Relaxed structures: R-3m BaTiF6(01-12) on R-3m SrZrN2(10-14)

2 cells of BaTiF6(01-12) on 3 of SrZrN2(10-14), with [2-1-10] along [20-2-1]; the film is strained by +3.8% and −3.7% in the plane and −0.3% along its normal. The learned potential PET-MAD placed the film on the substrate, for up to three pairs of terminations. DFT then relaxed up to 6 Å on each side of the interface, with the rest of the substrate held and the rest of the film rigid, and the same atoms of each slab alone.

The interface (12 Ba, 72 F, 60 N, 30 Sr, 12 Ti and 30 Zr atoms), relaxed in r2SCAN+rVV10:
216
Lattice="0 7.0762 0 -10.1092 0 0 0 0 56" pbc="T T F"
Sr -8.425 6.736 6.556
Sr -5.055 6.736 6.556
Sr -1.685 6.736 6.556
N -6.747 1.75 6.778
N -3.377 1.75 6.778
N -0.007 1.75 6.778
Zr -8.423 3.191 6.987
Zr -5.053 3.191 6.987
Zr -1.683 3.191 6.987
N -6.745 4.767 6.996
N -3.376 4.767 6.996
N -0.006 4.767 6.996
N -8.426 3.311 9.067
N -5.057 3.311 9.067
N -1.687 3.311 9.067
Sr -10.108 1.275 9.228
Sr -6.738 1.275 9.228
Sr -3.368 1.275 9.228
Zr -6.74 4.92 9.189
Zr -3.371 4.92 9.189
Zr -0.001 4.92 9.189
N -8.426 6.377 9.352
N -5.056 6.377 9.352
N -1.687 6.377 9.352
N -6.74 4.934 11.482
N -3.37 4.934 11.482
N 0 4.934 11.482
Sr -8.424 2.919 11.644
Sr -5.055 2.919 11.644
Sr -1.685 2.919 11.644
Zr -8.424 6.458 11.644
Zr -5.055 6.458 11.644
Zr -1.685 6.458 11.644
N -6.74 0.905 11.805
N -3.37 0.905 11.805
N 0 0.905 11.805
N -8.424 6.538 13.92
N -5.055 6.538 13.92
N -1.685 6.538 13.92
Zr -6.74 0.986 14.081
Zr -3.37 0.986 14.081
Zr 0 0.986 14.081
Sr -6.74 4.524 14.081
Sr -3.37 4.524 14.081
Sr 0 4.524 14.081
N -8.424 2.51 14.243
N -5.055 2.51 14.243
N -1.685 2.51 14.243
N -6.74 1.067 16.358
N -3.37 1.067 16.358
N 0 1.067 16.358
Zr -8.424 2.591 16.519
Zr -5.055 2.591 16.519
Zr -1.685 2.591 16.519
Sr -8.424 6.129 16.519
Sr -5.055 6.129 16.519
Sr -1.685 6.129 16.519
N -6.74 4.115 16.68
N -3.37 4.115 16.68
N 0 4.115 16.68
N -8.424 2.671 18.795
N -5.055 2.671 18.795
N -1.685 2.671 18.795
Sr -6.74 0.657 18.956
Sr -3.37 0.657 18.956
Sr 0 0.657 18.956
Zr -6.74 4.195 18.956
Zr -3.37 4.195 18.956
Zr 0 4.195 18.956
N -8.424 5.719 19.118
N -5.055 5.719 19.118
N -1.685 5.719 19.118
N -6.74 4.276 21.232
N -3.37 4.276 21.232
N 0 4.276 21.232
Sr -8.424 2.262 21.394
Sr -5.055 2.262 21.394
Sr -1.685 2.262 21.394
Zr -8.424 5.8 21.394
Zr -5.055 5.8 21.394
Zr -1.685 5.8 21.394
N -6.74 0.248 21.555
N -3.37 0.248 21.555
N 0 0.248 21.555
N -8.424 5.881 23.67
N -5.055 5.881 23.67
N -1.685 5.881 23.67
Zr -6.74 0.329 23.831
Zr -3.37 0.329 23.831
Zr 0 0.329 23.831
Sr -6.74 3.867 23.831
Sr -3.37 3.867 23.831
Sr 0 3.867 23.831
N -8.424 1.853 23.993
N -5.055 1.853 23.993
N -1.685 1.853 23.993
N -10.104 0.417 26.102
N -6.749 0.404 26.107
N -3.362 0.416 26.109
Zr -8.412 1.871 26.27
Zr -5.048 1.889 26.305
Zr -1.698 1.87 26.271
Sr -8.419 5.522 26.3
Sr -5.049 5.531 26.341
Sr -1.692 5.531 26.284
N -6.729 3.494 26.449
N -3.376 3.473 26.427
N -0.004 3.499 26.409
N -8.428 2.045 28.41
N -5.077 1.974 28.425
N -1.652 2.002 28.442
Zr -3.339 3.561 28.547
Zr -0.012 3.556 28.479
Zr -6.766 3.5 28.563
N -1.694 4.995 28.742
Sr -10.087 0.118 28.945
N -8.44 4.973 28.853
Sr -6.748 0.031 29.006
N -5.016 4.971 28.962
Sr -3.35 0.103 29.056
F -3.292 2.762 30.701
F -8.446 0.524 30.858
F -6.66 2.748 30.951
F -1.004 0.377 31.186
F -6.07 0.08 31.451
F -0.876 3.04 31.518
F -3.409 0.356 31.65
Ti -2.137 1.749 31.912
Ba -4.694 4.794 31.948
Ti -7.288 1.4 32.112
Ba -9.537 5.175 32.157
F -8.592 2.613 32.705
F -3.319 2.705 33.064
F -8.133 0.183 33.285
F -7.131 4.86 33.307
F -6.101 1.845 33.422
F -2.269 5.235 33.391
F -1.454 1.254 33.548
F -0.403 3.75 34.461
F -5.433 6.445 34.465
F -0.219 6.279 34.603
F -5.196 3.907 34.685
Ti -6.549 5.099 35.133
Ti -1.556 5.075 35.137
Ba -9.181 1.554 35.249
Ba -4.05 1.536 35.261
F -7.82 3.808 35.637
F -2.806 6.337 35.747
F -2.75 3.794 35.773
F -7.821 6.323 35.763
F -6.614 1.54 36.541
F -1.559 1.54 36.541
F -5.901 5.085 36.87
F -0.846 5.085 36.87
F -9.741 0.262 37.659
F -4.687 0.262 37.659
F -9.743 2.828 37.655
F -4.689 2.828 37.655
Ti -5.908 1.545 38.264
Ti -0.853 1.545 38.264
Ba -8.434 5.083 38.263
Ba -3.379 5.083 38.263
F -7.121 0.257 38.874
F -2.066 0.257 38.874
F -7.126 2.83 38.871
F -2.071 2.83 38.871
F -5.917 5.079 39.657
F -0.862 5.079 39.657
F -5.203 1.547 39.987
F -0.149 1.547 39.987
F -9.044 3.8 40.776
F -3.989 3.8 40.776
F -9.046 6.366 40.772
F -3.991 6.366 40.772
Ba -7.736 1.545 41.38
Ba -2.682 1.545 41.38
Ti -5.211 5.083 41.38
Ti -0.156 5.083 41.38
F -6.423 3.795 41.991
F -1.369 3.795 41.991
F -6.428 6.368 41.988
F -1.374 6.368 41.988
F -5.219 1.54 42.774
F -0.165 1.54 42.774
F -9.56 5.085 43.104
F -4.506 5.085 43.104
F -8.303 0.277 43.906
F -3.249 0.277 43.906
F -8.305 2.812 43.902
F -3.251 2.812 43.902
Ti -9.542 1.544 44.466
Ti -4.487 1.544 44.466
Ba -7.047 5.082 44.607
Ba -1.992 5.082 44.607
F -5.726 0.278 45.077
F -0.672 0.278 45.077
F -5.731 2.808 45.076
F -0.676 2.808 45.076
F -9.58 5.08 46.029
F -4.525 5.08 46.029
F -8.852 1.549 46.222
F -3.797 1.549 46.222
F -7.58 3.822 47.065
F -2.526 3.822 47.065
F -7.58 6.345 47.053
F -2.525 6.345 47.053
Ba -6.36 1.545 47.438
Ba -1.306 1.545 47.438
Ti -8.85 5.087 47.79
Ti -3.796 5.087 47.79
F -9.942 3.656 48.26
F -4.888 3.656 48.26
F -9.944 6.519 48.252
F -4.89 6.519 48.252
F -8.001 5.099 49.358
F -2.946 5.099 49.358

The strained slab of R-3m BaTiF6(01-12) alone (12 Ba, 72 F and 12 Ti atoms), relaxed in r2SCAN+rVV10:
96
Lattice="0 7.0762 0 -10.1092 0 0 0 0 33.6" pbc="T T F"
F -8.212 1.536 7.301
F -3.148 1.531 7.296
F -6.248 0.118 8.409
F -1.19 0.117 8.414
F -6.264 2.982 8.399
F -1.204 2.98 8.402
Ti -7.347 1.546 8.866
Ti -2.291 1.545 8.865
Ba -9.824 5.082 9.202
Ba -4.771 5.083 9.2
F -8.613 0.282 9.608
F -3.56 0.282 9.604
F -8.631 2.797 9.598
F -3.576 2.798 9.59
F -7.327 5.074 10.389
F -2.274 5.071 10.39
F -6.621 1.556 10.631
F -1.572 1.56 10.633
F -5.416 6.351 11.546
F -0.363 6.351 11.546
F -5.398 3.828 11.553
F -0.345 3.827 11.554
Ba -9.157 1.546 12.03
Ba -4.102 1.546 12.027
Ti -6.655 5.083 12.154
Ti -1.601 5.083 12.155
F -7.887 3.812 12.717
F -2.833 3.812 12.718
F -7.899 6.346 12.711
F -2.844 6.347 12.712
F -6.644 1.543 13.52
F -1.589 1.543 13.52
F -5.931 5.087 13.85
F -0.876 5.087 13.85
F -9.771 0.264 14.638
F -4.717 0.264 14.638
F -9.773 2.83 14.634
F -4.719 2.83 14.634
Ti -5.938 1.547 15.243
Ti -0.883 1.547 15.243
Ba -8.464 5.085 15.242
Ba -3.409 5.085 15.242
F -7.151 0.259 15.853
F -2.096 0.259 15.853
F -7.156 2.832 15.85
F -2.101 2.832 15.85
F -5.947 5.081 16.637
F -0.892 5.081 16.637
F -5.233 1.549 16.966
F -0.179 1.549 16.966
F -9.074 3.802 17.755
F -4.019 3.802 17.755
F -9.076 6.368 17.751
F -4.021 6.368 17.751
Ba -7.766 1.547 18.359
Ba -2.712 1.547 18.359
Ti -5.241 5.085 18.36
Ti -0.186 5.085 18.36
F -6.453 3.797 18.97
F -1.399 3.797 18.97
F -6.458 6.37 18.967
F -1.404 6.37 18.967
F -5.249 1.543 19.754
F -0.195 1.543 19.754
F -9.591 5.087 20.083
F -4.536 5.087 20.083
F -8.333 0.279 20.886
F -3.279 0.279 20.886
F -8.335 2.814 20.881
F -3.281 2.814 20.881
Ti -9.572 1.546 21.446
Ti -4.517 1.546 21.446
Ba -7.077 5.085 21.587
Ba -2.022 5.085 21.587
F -5.757 0.28 22.057
F -0.702 0.28 22.057
F -5.761 2.811 22.056
F -0.706 2.811 22.056
F -9.61 5.082 23.008
F -4.555 5.082 23.008
F -8.882 1.552 23.201
F -3.827 1.552 23.201
F -7.61 3.824 24.044
F -2.556 3.824 24.044
F -7.61 6.347 24.032
F -2.555 6.347 24.032
Ba -6.39 1.547 24.417
Ba -1.336 1.547 24.417
Ti -8.88 5.089 24.769
Ti -3.826 5.089 24.769
F -9.972 3.658 25.239
F -4.918 3.658 25.239
F -9.975 6.522 25.231
F -4.92 6.522 25.231
F -8.031 5.102 26.337
F -2.976 5.102 26.337
